Relaxed structures from a DFT study of Be on Ga's site at the antiphase boundary on (110) in GaAs (F-43m); after sliding sideways from the ideal structure

They can include metastable forms, forms that only their symmetry keeps from distorting, and reference structures, such as a clean host or a free molecule. Many lattices were held, and may come from another functional. Learned potentials proposed many of the starting structures, and made any amorphous part.

A periodic cell with the fault and a point defect at one site (108 As, 1 Be and 107 Ga atoms, charge -1), relaxed in r2SCAN:
216
Lattice="0 11.3437 0 -12.0318 0 0 0 0 36.1827" pbc="T T T"
Ga -10.029 2.99 0.989
Ga -6.016 2.999 0.987
Ga -2.004 2.99 0.989
As -8.026 4.415 0.97
As -4.007 4.415 0.97
As -0.001 4.412 0.966
Ga -10.031 8.663 0.985
Ga -6.016 8.661 0.983
Ga -2.002 8.663 0.985
As -8.022 10.079 0.965
As -4.011 10.079 0.965
As 0 10.083 0.979
Ga 0 0.13 3.011
Ga -8.028 0.16 2.968
Ga -4.005 0.16 2.969
As -10.035 1.572 2.994
As -6.016 1.573 2.989
As -1.998 1.572 2.994
Ga -8.034 5.832 2.98
Ga -3.998 5.832 2.979
Ga 0 5.827 2.977
As -6.016 7.238 2.993
As -10.037 7.26 3.005
As -1.996 7.26 3.005
Ga -10.033 2.977 5.033
Ga -6.016 3.017 4.996
Ga -2 2.977 5.033
As -8.033 4.411 4.967
As -3.999 4.411 4.967
As 0 4.41 4.965
Ga -10.065 8.726 5.005
Ga -6.016 8.692 4.989
Ga -1.967 8.726 5.005
As -8.025 10.096 4.963
As -4.008 10.095 4.963
As 0 10.184 5.083
Be -0.001 0.134 6.945
As -10.138 1.408 6.949
As -1.895 1.408 6.949
As -6.016 1.48 6.947
As -6.016 7.162 6.948
As -10.027 7.176 6.951
As -2.005 7.176 6.951
Ga -8.061 0.058 7.052
Ga -3.971 0.058 7.052
Ga -8.029 5.716 7.052
Ga -4.003 5.716 7.052
Ga 0 5.717 7.051
Ga 0 10.048 8.712
Ga -8.037 4.192 8.926
Ga -3.995 4.192 8.926
Ga 0 4.2 8.933
Ga -8.039 9.873 8.927
Ga -3.994 9.873 8.927
As -10.038 2.73 9.019
As -1.994 2.73 9.018
As -6.016 2.757 9.039
As -6.016 8.437 9.042
As -10.074 8.468 9.033
As -1.959 8.468 9.033
Ga -10.049 1.23 10.997
Ga -6.016 1.229 11
Ga -1.983 1.231 10.997
As -8.032 5.497 11.02
As -4 5.497 11.02
As 0 5.502 11.026
Ga -10.033 6.927 10.977
Ga -6.016 6.898 10.99
Ga -2 6.927 10.977
As 0 11.144 10.979
As -8.028 11.173 11.026
As -4.004 11.173 11.026
As -10.029 2.677 13.003
As -6.016 2.68 13.002
As -2.004 2.677 13.003
Ga -8.025 4.097 13.021
Ga -4.007 4.097 13.021
Ga 0 4.099 13.024
As -10.029 8.35 13.001
As -6.016 8.345 12.999
As -2.003 8.35 13
Ga -8.022 9.766 13.02
Ga -4.01 9.766 13.02
Ga 0 9.777 12.998
Ga -10.029 1.26 15.011
Ga -6.016 1.261 15.011
Ga -2.003 1.26 15.011
As -8.022 5.514 15.029
As -4.01 5.514 15.03
As 0 5.515 15.032
Ga -10.027 6.935 15.01
Ga -6.016 6.931 15.011
Ga -2.005 6.935 15.01
As -8.021 11.185 15.029
As -4.011 11.184 15.029
As 0 11.183 15.021
As -10.027 2.675 17.032
As -6.016 2.677 17.032
As -2.005 2.676 17.032
Ga -8.022 4.097 17.027
Ga -4.01 4.097 17.027
Ga 0 4.097 17.027
As -10.027 8.349 17.032
As -6.016 8.349 17.031
As -2.005 8.349 17.032
Ga -8.021 9.77 17.027
Ga -4.01 9.77 17.027
Ga 0 9.771 17.022
Ga -10.026 1.261 19.042
Ga -6.016 1.261 19.041
Ga -2.005 1.261 19.042
As -8.021 5.513 19.034
As -4.01 5.513 19.034
As 0 5.513 19.034
Ga -10.026 6.933 19.041
Ga -6.016 6.932 19.04
Ga -2.005 6.933 19.041
As -8.021 11.185 19.035
As -4.011 11.185 19.035
As 0 11.185 19.032
Ga -8.021 4.097 21.033
Ga -4.011 4.097 21.033
Ga 0 4.097 21.032
Ga -8.021 9.768 21.033
Ga -4.011 9.768 21.033
Ga 0 9.769 21.031
As -10.027 2.677 21.063
As -6.016 2.677 21.063
As -2.005 2.677 21.063
As -10.027 8.349 21.062
As -6.016 8.348 21.062
As -2.005 8.349 21.062
As -8.022 5.496 23.041
As -4.01 5.496 23.041
As 0 5.497 23.041
As -8.021 11.168 23.041
As -4.01 11.168 23.041
As 0 11.168 23.041
Ga -10.027 1.238 23.064
Ga -6.016 1.237 23.064
Ga -2.005 1.238 23.064
Ga -10.027 6.91 23.063
Ga -6.016 6.909 23.063
Ga -2.005 6.91 23.063
As -10.026 2.755 25.036
As -6.016 2.755 25.036
As -2.006 2.755 25.036
As -10.026 8.427 25.036
As -6.016 8.426 25.036
As -2.006 8.427 25.036
Ga -8.021 4.213 25.142
Ga -4.011 4.213 25.142
Ga 0 4.213 25.141
Ga -8.021 9.885 25.142
Ga -4.011 9.885 25.142
Ga 0 9.885 25.141
Ga -8.021 0.038 27.038
Ga -4.011 0.038 27.038
Ga 0 0.037 27.038
Ga -8.022 5.71 27.038
Ga -4.011 5.71 27.038
Ga 0 5.71 27.037
As -10.027 1.496 27.143
As -6.016 1.496 27.143
As -2.005 1.496 27.143
As -10.027 7.168 27.143
As -6.016 7.168 27.143
As -2.005 7.168 27.143
Ga -10.027 3.013 29.116
Ga -6.016 3.013 29.116
Ga -2.005 3.013 29.116
As -8.022 4.426 29.138
As -4.011 4.426 29.138
As 0 4.427 29.137
Ga -10.027 8.685 29.116
Ga -6.016 8.684 29.116
Ga -2.005 8.685 29.116
As -8.021 10.098 29.137
As -4.011 10.098 29.137
As 0 10.098 29.139
Ga -8.022 0.154 31.146
Ga -4.011 0.154 31.146
Ga 0 0.153 31.149
As -10.027 1.573 31.117
As -6.016 1.573 31.116
As -2.005 1.573 31.117
Ga -8.022 5.826 31.148
Ga -4.01 5.826 31.148
Ga 0 5.826 31.147
As -10.027 7.246 31.117
As -6.016 7.245 31.117
As -2.005 7.246 31.117
Ga -10.027 2.989 33.138
Ga -6.016 2.99 33.138
Ga -2.005 2.989 33.138
As -8.022 4.409 33.145
As -4.01 4.409 33.145
As 0 4.409 33.144
Ga -10.027 8.663 33.139
Ga -6.016 8.662 33.137
Ga -2.005 8.663 33.139
As -8.021 10.082 33.145
As -4.012 10.082 33.145
As 0 10.083 33.15
As -10.027 1.575 35.149
As -6.016 1.577 35.15
As -2.006 1.575 35.149
As -10.027 7.247 35.147
As -6.016 7.244 35.146
As -2.005 7.247 35.147
Ga -8.021 0.154 35.153
Ga -4.011 0.154 35.153
Ga 0 0.154 35.162
Ga -8.023 5.826 35.152
Ga -4.009 5.826 35.152
Ga 0 5.826 35.152

A periodic cell with the fault and a point defect at one site (108 As, 1 Be and 107 Ga atoms, charge -1), relaxed in r2SCAN:
216
Lattice="0 11.3437 0 -12.0318 0 0 0 0 36.1827" pbc="T T T"
Ga -10.028 2.97 1.039
Ga -6.023 2.995 0.984
Ga -2.001 2.995 0.985
As -12.027 4.408 0.972
As -8.03 4.407 0.972
As -4.012 4.409 0.965
Ga -10.028 8.665 0.986
Ga -6.029 8.666 0.992
Ga -1.995 8.667 0.993
As -12.026 10.093 0.978
As -8.03 10.093 0.978
As -4.012 10.075 0.97
Ga -11.987 0.2 2.97
Ga -8.069 0.2 2.97
Ga -4.012 0.172 2.961
As -6.025 1.576 2.991
As -1.999 1.575 2.991
Ga -12.023 5.792 3.008
Ga -8.033 5.792 3.008
Ga -4.012 5.833 2.968
As -10.028 7.234 2.985
As -6.031 7.231 2.991
As -1.993 7.231 2.991
As -10.028 1.662 3.115
Be -10.029 3.02 4.974
Ga -6.066 3.049 4.979
Ga -1.959 3.049 4.978
As -11.905 4.329 4.95
As -8.152 4.33 4.95
As -4.012 4.412 4.952
Ga -10.028 8.691 4.975
Ga -6.024 8.693 4.976
Ga -2.001 8.694 4.976
As -8.025 10.106 4.952
As -4.013 10.097 4.952
As 0.001 10.105 4.952
As -10.028 1.596 6.816
As -6.028 1.497 6.933
As -1.996 1.496 6.932
As -10.028 7.157 6.933
As -6.029 7.154 6.927
As -1.995 7.154 6.927
Ga -11.975 0.087 7.028
Ga -8.081 0.088 7.028
Ga -4.012 0.057 7.039
Ga -12.022 5.679 6.991
Ga -8.033 5.679 6.991
Ga -4.012 5.717 7.032
Ga -12.022 4.215 8.913
Ga -8.033 4.216 8.914
Ga -4.011 4.212 8.923
Ga -12.021 9.901 8.903
Ga -8.035 9.903 8.904
Ga -4.012 9.879 8.915
As -10.027 2.746 8.994
As -6.021 2.761 9.034
As -2.003 2.76 9.033
As -10.027 8.427 9.03
As -6.03 8.434 9.021
As -1.994 8.433 9.021
Ga -10.027 1.245 10.969
Ga -6.017 1.238 10.991
Ga -2.005 1.238 10.992
As -8.022 5.499 11.021
As -4.011 5.507 11.022
As 0 5.499 11.02
Ga -10.027 6.912 10.994
Ga -6.021 6.916 10.988
Ga -2.001 6.916 10.989
As -8.023 11.171 11.022
As -4.011 11.167 11.021
As 0.001 11.17 11.02
As -10.027 2.678 12.99
As -6.015 2.68 13.001
As -2.006 2.68 13.001
Ga -8.022 4.098 13.021
Ga -4.011 4.102 13.022
Ga 0.001 4.099 13.021
As -10.027 8.352 13.004
As -6.017 8.352 13.002
As -2.004 8.352 13.002
Ga -8.022 9.773 13.023
Ga -4.011 9.77 13.024
Ga 0.001 9.773 13.022
Ga -10.027 1.266 15.006
Ga -6.016 1.264 15.013
Ga -2.006 1.264 15.013
As -8.022 5.515 15.029
As -4.011 5.516 15.031
As 0 5.515 15.029
Ga -10.027 6.935 15.014
Ga -6.017 6.935 15.013
Ga -2.005 6.935 15.013
As -8.022 11.189 15.03
As -4.01 11.187 15.031
As 0 11.189 15.03
As -10.027 2.679 17.03
As -6.016 2.679 17.033
As -2.006 2.679 17.034
Ga -8.022 4.1 17.029
Ga -4.011 4.1 17.03
Ga 0 4.1 17.029
As -10.027 8.351 17.034
As -6.017 8.351 17.033
As -2.005 8.351 17.033
Ga -8.022 9.773 17.029
Ga -4.011 9.771 17.03
Ga 0 9.773 17.029
Ga -10.027 1.264 19.043
Ga -6.016 1.263 19.044
Ga -2.006 1.263 19.045
As -8.022 5.515 19.036
As -4.011 5.515 19.037
As 0 5.515 19.036
Ga -10.027 6.935 19.045
Ga -6.016 6.935 19.044
Ga -2.005 6.935 19.045
As -8.022 11.187 19.037
As -4.011 11.187 19.037
As 0 11.187 19.036
Ga -8.021 4.098 21.036
Ga -4.011 4.098 21.036
Ga 0 4.098 21.035
Ga -8.021 9.77 21.036
Ga -4.011 9.769 21.036
Ga 0 9.77 21.036
As -10.027 2.678 21.064
As -6.016 2.678 21.065
As -2.005 2.678 21.065
As -10.027 8.35 21.065
As -6.016 8.349 21.065
As -2.005 8.35 21.065
As -8.022 5.495 23.045
As -4.011 5.496 23.045
As 0 5.496 23.044
As -8.022 11.168 23.044
As -4.011 11.168 23.045
As 0 11.168 23.044
Ga -10.027 1.238 23.068
Ga -6.016 1.237 23.067
Ga -2.006 1.238 23.068
Ga -10.027 6.909 23.068
Ga -6.016 6.909 23.067
Ga -2.005 6.91 23.068
As -10.027 2.753 25.041
As -6.016 2.753 25.04
As -2.005 2.753 25.04
As -10.027 8.425 25.04
As -6.016 8.425 25.04
As -2.005 8.425 25.04
Ga -8.021 4.212 25.146
Ga -4.011 4.212 25.146
Ga 0 4.212 25.146
Ga -8.021 9.884 25.146
Ga -4.011 9.884 25.146
Ga 0 9.884 25.145
Ga -8.022 0.036 27.043
Ga -4.011 0.035 27.043
Ga 0 0.035 27.043
Ga -8.022 5.707 27.043
Ga -4.011 5.708 27.043
Ga 0 5.706 27.044
As -10.027 1.494 27.148
As -6.016 1.493 27.146
As -2.005 1.494 27.146
As -10.027 7.165 27.146
As -6.016 7.165 27.146
As -2.005 7.166 27.146
Ga -10.027 3.009 29.126
Ga -6.016 3.01 29.121
Ga -2.006 3.01 29.122
As -8.022 4.423 29.142
As -4.011 4.423 29.141
As 0 4.423 29.142
Ga -10.027 8.682 29.121
Ga -6.017 8.682 29.121
Ga -2.005 8.682 29.122
As -8.022 10.096 29.141
As -4.011 10.095 29.141
As 0 10.096 29.142
As -10.027 1.573 31.128
As -6.016 1.57 31.12
As -2.006 1.571 31.121
As -10.027 7.242 31.119
As -6.017 7.242 31.12
As -2.005 7.242 31.121
Ga -8.023 0.152 31.153
Ga -4.011 0.151 31.152
Ga 0 0.152 31.153
Ga -8.022 5.821 31.153
Ga -4.011 5.823 31.152
Ga 0 5.821 31.153
Ga -6.016 2.987 33.143
Ga -2.007 2.988 33.144
Ga -10.027 8.659 33.141
Ga -6.018 8.659 33.143
Ga -2.004 8.66 33.143
As -8.023 10.079 33.149
As -4.011 10.077 33.148
As 0 10.08 33.149
Ga -10.027 2.986 33.157
As -8.022 4.406 33.151
As -4.011 4.409 33.15
As -0.001 4.407 33.151
As -6.018 1.57 35.15
As -10.028 7.245 35.149
Ga -12.028 0.154 35.158
Ga -8.027 0.153 35.158
Ga -4.011 0.15 35.157
As -10.027 1.578 35.172
As -2.006 1.571 35.15
Ga -8.024 5.821 35.162
Ga -4.012 5.831 35.158
Ga 0.001 5.822 35.162
As -6.021 7.247 35.154
As -2.003 7.248 35.154

A periodic cell with the fault and a point defect at one site (108 As, 1 Be and 107 Ga atoms, charge -1), relaxed in r2SCAN:
216
Lattice="0 11.3437 0 -12.0318 0 0 0 0 36.1827" pbc="T T T"
Ga -10.038 2.957 1.02
Ga -6.015 3.002 0.979
Ga -1.993 2.957 1.019
As -8.036 4.397 0.966
As -3.995 4.397 0.966
As 0 4.401 0.96
Ga -10.073 8.712 0.983
Ga -6.016 8.681 0.974
Ga -1.958 8.712 0.983
As -8.028 10.086 0.965
As -4.004 10.085 0.965
As 0 10.177 1.089
Ga -8.066 0.194 2.95
Ga -3.965 0.193 2.95
Be -0.001 0.162 2.948
Ga 0 5.834 2.949
As -10.153 1.479 2.975
As -1.879 1.48 2.975
As -6.015 1.566 2.975
Ga -8.029 5.836 2.95
Ga -4.002 5.836 2.95
As -6.015 7.244 2.975
As -10.03 7.257 2.976
As -2.001 7.257 2.976
As 0.001 10.195 4.811
Ga -10.038 2.978 4.916
Ga -1.993 2.977 4.917
As -8.036 4.41 4.937
As -3.995 4.41 4.937
As 0 4.415 4.941
As -8.027 10.099 4.937
As -4.004 10.098 4.936
Ga -6.015 3.022 4.958
Ga -10.075 8.736 4.954
Ga -6.016 8.699 4.965
Ga -1.956 8.736 4.954
As -10.035 1.49 6.922
As -6.016 1.494 6.93
As -1.996 1.49 6.923
As -10.035 7.183 6.916
As -6.016 7.159 6.924
As -1.997 7.183 6.915
Ga -8.027 0.042 7.026
Ga -4.005 0.042 7.026
Ga 0 0.007 6.972
Ga -8.036 5.715 7.02
Ga -3.995 5.715 7.02
Ga 0 5.714 7.025
Ga -8.028 4.215 8.917
Ga -4.003 4.215 8.917
Ga 0 4.212 8.917
Ga -8.022 9.883 8.918
Ga -4.01 9.883 8.918
Ga 0 9.887 8.896
As -10.028 2.752 9.026
As -6.016 2.763 9.029
As -2.003 2.751 9.026
As -10.028 8.425 9.031
As -6.016 8.422 9.028
As -2.003 8.425 9.03
Ga -10.028 1.237 10.992
Ga -6.016 1.24 10.992
Ga -2.004 1.237 10.992
As -8.022 5.495 11.025
As -4.009 5.495 11.025
As 0 5.494 11.024
Ga -10.027 6.909 10.995
Ga -6.016 6.907 10.995
Ga -2.004 6.909 10.995
As -8.02 11.168 11.024
As -4.012 11.168 11.024
As 0 11.166 11.011
As -10.027 2.675 13.003
As -6.016 2.676 13.004
As -2.005 2.675 13.003
Ga -8.022 4.095 13.027
Ga -4.01 4.095 13.027
Ga 0 4.096 13.027
As -10.027 8.349 13.004
As -6.016 8.347 13.004
As -2.005 8.35 13.004
Ga -8.021 9.769 13.026
Ga -4.012 9.769 13.026
Ga 0 9.771 13.019
Ga -10.027 1.261 15.017
Ga -6.016 1.26 15.018
Ga -2.005 1.261 15.017
As -8.022 5.513 15.033
As -4.01 5.513 15.032
As 0 5.513 15.033
Ga -10.027 6.934 15.017
Ga -6.016 6.932 15.017
Ga -2.005 6.934 15.017
As -8.022 11.185 15.033
As -4.01 11.185 15.033
As 0 11.184 15.029
As -10.027 2.676 17.036
As -6.016 2.677 17.035
As -2.005 2.676 17.036
Ga -8.022 4.098 17.033
Ga -4.01 4.098 17.033
Ga 0 4.098 17.033
As -10.027 8.348 17.036
As -6.016 8.348 17.035
As -2.005 8.348 17.036
Ga -8.022 9.769 17.034
Ga -4.01 9.769 17.034
Ga 0 9.77 17.031
Ga -10.027 1.261 19.049
Ga -6.016 1.261 19.048
Ga -2.005 1.261 19.049
As -8.021 5.513 19.039
As -4.011 5.513 19.039
As 0 5.513 19.039
Ga -10.027 6.933 19.05
Ga -6.016 6.933 19.048
Ga -2.005 6.933 19.05
As -8.021 11.185 19.039
As -4.011 11.185 19.039
As 0 11.184 19.038
Ga -8.021 4.096 21.04
Ga -4.011 4.096 21.04
Ga 0 4.097 21.04
Ga -8.021 9.768 21.04
Ga -4.011 9.768 21.04
Ga 0 9.769 21.04
As -10.027 2.676 21.068
As -6.016 2.676 21.067
As -2.005 2.676 21.068
As -10.027 8.349 21.068
As -6.016 8.348 21.067
As -2.005 8.349 21.068
As -8.022 5.495 23.047
As -4.01 5.495 23.048
As 0 5.495 23.047
As -8.021 11.167 23.047
As -4.011 11.167 23.048
As 0 11.167 23.049
Ga -10.027 1.237 23.072
Ga -6.016 1.237 23.072
Ga -2.005 1.237 23.073
Ga -10.027 6.909 23.072
Ga -6.016 6.908 23.072
Ga -2.006 6.909 23.072
As -10.027 2.753 25.043
As -6.016 2.754 25.042
As -2.005 2.753 25.043
As -10.027 8.426 25.043
As -6.016 8.425 25.042
As -2.006 8.426 25.043
Ga -8.022 4.212 25.151
Ga -4.011 4.212 25.151
Ga 0 4.212 25.15
Ga -8.021 9.884 25.151
Ga -4.011 9.884 25.151
Ga 0 9.884 25.153
Ga -8.021 0.037 27.047
Ga -4.011 0.037 27.047
Ga -8.022 5.709 27.047
Ga -4.01 5.709 27.047
Ga 0 5.709 27.047
Ga 0 0.036 27.052
As -10.027 1.495 27.15
As -6.016 1.495 27.149
As -10.027 7.167 27.149
As -6.016 7.166 27.149
As -2.005 7.168 27.15
As -2.005 1.495 27.15
Ga -10.027 3.011 29.127
Ga -6.016 3.013 29.126
Ga -2.005 3.011 29.127
As -8.022 4.425 29.145
As -4.01 4.425 29.145
As 0 4.425 29.144
Ga -10.027 8.686 29.126
Ga -6.016 8.684 29.125
Ga -2.005 8.686 29.126
As -8.021 10.098 29.144
As -4.011 10.098 29.144
As 0 10.1 29.152
As -10.027 1.574 31.126
As -6.016 1.576 31.125
As -2.005 1.573 31.126
As -10.027 7.246 31.123
As -6.016 7.244 31.122
As -2.005 7.246 31.123
Ga -8.021 0.154 31.156
Ga -4.011 0.154 31.156
Ga 0 0.153 31.169
Ga -8.023 5.826 31.155
Ga -4.009 5.826 31.156
Ga 0 5.826 31.154
Ga -6.016 2.998 33.146
As 0 4.412 33.15
Ga -10.03 8.664 33.146
Ga -6.016 8.661 33.145
Ga -2.001 8.664 33.147
As -8.021 10.08 33.15
Ga -10.028 2.99 33.151
Ga -2.003 2.99 33.151
As -8.025 4.414 33.154
As -4.006 4.414 33.154
As -4.01 10.08 33.15
As 0 10.086 33.169
As -6.016 1.576 35.147
Ga 0 0.133 35.207
Ga -8.027 0.161 35.155
Ga -4.005 0.161 35.156
As -10.034 1.574 35.154
As -1.997 1.573 35.153
Ga -8.033 5.832 35.164
Ga -3.998 5.832 35.164
Ga 0 5.831 35.157
As -6.015 7.241 35.153
As -10.034 7.261 35.161
As -1.997 7.261 35.161

A periodic cell with the fault and a point defect at one site (108 As, 1 Be and 107 Ga atoms, charge -1), relaxed in r2SCAN:
216
Lattice="0 11.3437 0 -12.0318 0 0 0 0 36.1827" pbc="T T T"
Be -10.027 2.997 0.96
Ga -6.064 3.027 0.961
Ga -1.96 3.027 0.961
As -11.905 4.314 0.951
As -8.151 4.314 0.95
As -4.012 4.399 0.951
Ga -10.029 8.667 0.962
Ga -6.026 8.671 0.962
Ga -1.999 8.671 0.962
As -12.03 10.091 0.951
As -8.027 10.09 0.951
As -4.012 10.08 0.951
As -10.029 1.668 2.838
Ga -11.987 0.202 2.929
Ga -8.072 0.202 2.928
Ga -4.013 0.171 2.937
Ga -12.022 5.79 2.892
Ga -8.035 5.791 2.891
Ga -4.013 5.835 2.931
As -6.026 1.575 2.963
As -2.001 1.576 2.963
As -10.029 7.234 2.967
As -6.033 7.231 2.961
As -1.992 7.231 2.961
Ga -10.029 2.994 4.902
As -12.028 4.425 4.933
As -8.031 4.426 4.933
As -4.014 4.427 4.939
Ga -6.033 8.691 4.945
Ga -1.996 8.691 4.945
As -12.027 10.112 4.925
As -8.033 10.112 4.925
As -4.014 10.091 4.933
Ga -6.025 3.02 4.952
Ga -2.003 3.019 4.953
Ga -10.03 8.688 4.951
As -10.03 1.499 6.911
As -6.02 1.496 6.928
As -2.008 1.496 6.928
As -10.03 7.17 6.931
As -6.023 7.173 6.926
As -2.005 7.172 6.926
Ga -12.03 0.04 7.025
Ga -8.029 0.04 7.025
Ga -4.014 0.038 7.026
Ga -8.027 5.71 7.022
Ga -4.014 5.719 7.026
Ga -0.002 5.71 7.022
Ga -8.025 4.215 8.92
Ga -4.014 4.219 8.922
Ga -0.003 4.214 8.919
Ga -8.025 9.889 8.923
Ga -4.014 9.887 8.924
Ga -0.003 9.888 8.922
As -10.03 2.755 9.022
As -6.018 2.757 9.032
As -2.01 2.757 9.032
As -10.03 8.43 9.035
As -6.021 8.43 9.033
As -2.008 8.43 9.033
Ga -10.03 1.243 10.994
Ga -6.018 1.242 11
Ga -2.008 1.242 11
As -8.025 5.498 11.027
As -4.013 5.5 11.029
As -0.003 5.498 11.027
Ga -10.029 6.912 11
Ga -6.019 6.912 10.999
Ga -2.007 6.912 11
As -8.024 11.173 11.028
As -4.013 11.172 11.029
As -0.003 11.173 11.027
As -10.029 2.681 13.006
As -6.018 2.68 13.009
As -2.007 2.681 13.009
Ga -8.023 4.1 13.032
Ga -4.013 4.1 13.033
Ga -0.002 4.101 13.031
As -10.029 8.353 13.008
As -6.018 8.352 13.007
As -2.007 8.353 13.008
Ga -8.023 9.773 13.031
Ga -4.013 9.772 13.032
Ga -0.002 9.774 13.031
Ga -10.028 1.266 15.021
Ga -6.017 1.264 15.023
Ga -2.006 1.265 15.023
As -8.023 5.517 15.037
As -4.011 5.518 15.037
As -0.001 5.518 15.037
Ga -10.028 6.938 15.023
Ga -6.017 6.937 15.023
Ga -2.006 6.937 15.023
As -8.022 11.189 15.037
As -4.011 11.189 15.037
As -0.001 11.189 15.037
As -10.026 2.68 17.04
As -6.015 2.681 17.04
As -2.005 2.681 17.04
Ga -8.021 4.101 17.038
Ga -4.01 4.102 17.039
Ga 0.001 4.101 17.038
As -10.026 8.352 17.04
As -6.016 8.353 17.039
As -2.004 8.352 17.04
Ga -8.022 9.773 17.038
Ga -4.01 9.773 17.039
Ga 0.001 9.774 17.038
As -12.03 5.515 19.043
As -8.02 5.516 19.043
As -4.009 5.517 19.043
As -12.03 11.188 19.043
As -8.019 11.188 19.043
As -4.009 11.188 19.043
Ga -10.025 1.264 19.054
Ga -6.014 1.264 19.053
Ga -2.003 1.264 19.054
Ga -10.025 6.936 19.054
Ga -6.015 6.936 19.053
Ga -2.003 6.935 19.054
Ga -12.03 4.098 21.045
Ga -8.019 4.098 21.044
Ga -4.008 4.098 21.044
Ga -12.029 9.77 21.045
Ga -8.019 9.77 21.044
Ga -4.008 9.769 21.044
As -10.024 2.678 21.072
As -6.014 2.678 21.071
As -2.003 2.678 21.071
As -10.024 8.35 21.071
As -6.014 8.35 21.071
As -2.003 8.35 21.071
Ga -10.024 1.237 23.078
Ga -6.013 1.236 23.076
Ga -2.003 1.237 23.076
As -12.029 5.495 23.052
As -8.019 5.495 23.051
As -4.008 5.495 23.051
Ga -10.024 6.909 23.076
Ga -6.014 6.908 23.076
Ga -2.003 6.909 23.076
As -12.029 11.167 23.051
As -8.019 11.167 23.051
As -4.008 11.166 23.051
As -10.024 2.752 25.049
As -6.013 2.752 25.045
As -2.003 2.752 25.045
As -10.024 8.424 25.046
As -6.014 8.424 25.046
As -2.003 8.424 25.046
Ga -12.029 4.21 25.155
Ga -8.018 4.21 25.155
Ga -4.008 4.211 25.154
Ga -12.029 9.882 25.155
Ga -8.019 9.883 25.155
Ga -4.009 9.882 25.155
Ga -12.029 0.035 27.051
Ga -8.02 0.036 27.051
Ga -4.008 0.035 27.051
Ga -12.029 5.704 27.052
Ga -8.02 5.705 27.053
Ga -4.009 5.706 27.051
As -10.024 1.493 27.157
As -6.013 1.493 27.152
As -2.003 1.493 27.151
As -10.025 7.163 27.151
As -6.014 7.163 27.152
As -2.003 7.163 27.151
Ga -10.025 3.008 29.142
Ga -6.014 3.009 29.131
Ga -2.005 3.01 29.13
As -12.031 4.422 29.149
As -8.02 4.422 29.149
As -4.009 4.425 29.148
Ga -10.025 8.681 29.128
Ga -6.016 8.682 29.129
Ga -2.002 8.682 29.129
As -12.03 10.095 29.146
As -8.02 10.095 29.146
As -4.009 10.093 29.145
As -10.026 1.574 31.143
As -6.015 1.567 31.124
As -2.004 1.568 31.124
As -10.026 7.243 31.123
As -6.02 7.245 31.127
As -2.001 7.246 31.127
Ga -4.009 0.149 31.158
Ga -12.027 0.152 31.158
Ga -8.025 0.151 31.159
Ga -12.03 5.821 31.163
Ga -8.023 5.82 31.163
Ga -4.01 5.83 31.159
Ga -6.022 2.993 33.144
Ga -2 2.994 33.145
As -4.011 4.407 33.147
Ga -10.026 8.662 33.146
Ga -10.027 2.965 33.196
As -12.025 4.405 33.153
As -8.029 4.404 33.153
Ga -6.028 8.664 33.152
Ga -1.993 8.665 33.152
As -12.024 10.092 33.16
As -8.029 10.092 33.16
As -4.011 10.072 33.152
Ga -4.012 0.168 35.144
As -6.024 1.574 35.147
As -1.999 1.574 35.147
As -10.027 7.234 35.143
As -6.031 7.23 35.149
As -1.991 7.23 35.149
Ga -11.985 0.199 35.153
Ga -8.07 0.199 35.154
Ga -12.021 5.789 35.19
Ga -8.033 5.789 35.19
Ga -4.011 5.833 35.151
As -10.027 1.665 35.27
